Hg3PClI2 (Pm)

Hg3PClI2 was derived from Cd3SbClI2 (Pm; itself a constructed crystal) by replacing Sb by Bi, then replacing Cd by Hg, then replacing Bi by P.

The geometry is from r2SCAN (our DFT code, 500 eV cutoff) under symmetry constraints. Values from the hybrid HSE06 (our DFT code), PBEsol (VASP) and the machine-learned potential PET-MAD-S 1.6 follow a separate relaxation.

Computing times, on virtual CPUs of a shared AMD EPYC server
Method | k-points | One run
r2SCAN (our DFT code) | 4×5×3 | 67 s on 1 CPU
r2SCAN (VASP) | 4×5×3 | not given
PBEsol (VASP) | 4×5×3 | not given
SCAN+rVV10 (VASP) | 4×5×3 | not given
HSE06 (our DFT code) | 3×4×2 | 1.8 min on 1 CPU
PET-MAD-S 1.6 | n/a | under 1 s on 1 CPU
One run is the wall time to compute the 7-atom cell from scratch, at fixed geometry with those k-points, plus any analysis of its bands, orbitals and charges, which differs between methods. Semilocal runs correct the energies, forces and stresses of HSE06 (our DFT code) for a coarse k-mesh, and a single run's time leaves them out.

Spin-orbit coupling is left out of the properties listed below, though the crystal holds Hg and I. The formation energy's elemental references include the I2 molecule and orthorhombic P. The HSE06 k-mesh is coarse, which can put its gap about 0.1 eV off.

The crystal is monoclinic (Pm). Its primitive cell in extended XYZ format, in Å:
7
Lattice="6.8442 0 0.5627 0 4.5278 0 0.5494 0 7.3588" pbc="T T T"
Cl 0.923 2.264 0.911
Hg 6.852 0 7.415
Hg 5.767 0 3.729
Hg 3.532 2.264 1.364
P 4.498 0 1.661
I 1.384 0 4.5
I 4.611 2.264 5.466

Property | r2SCAN | HSE06 | PBEsol | PET-MAD-S 1.6
Band gap (eV) | 1.17 | 1.68 | 0.78 | n/a
Formation energy (eV/atom) | −0.414 | −0.402 | −0.348 | −0.416
Volume per atom (Å³) | 32.38 | 34.57 | 31.67 | 32.27
Bulk modulus (GPa) | n/a | n/a | 11 | 18
Harmonic-mean electron mass (m_e) | 0.160 | 0.183 | 0.127 | n/a
Harmonic-mean hole mass (m_e) | 0.25 | 0.28 | 0.19 | n/a
Shear modulus (GPa) | n/a | n/a | 6 | 9
Debye temperature from elasticity (K) | n/a | n/a | 96 | 117

In r2SCAN the gap is direct; the conduction edge is mainly Hg s and P s. Local-orbital LDA in the program SIESTA disagrees on the volume per atom, giving 28.53 Å³.

At 0 K, r2SCAN finds no imaginary vibration at the zone centre, though PBEsol finds a vibration that is very soft or unstable.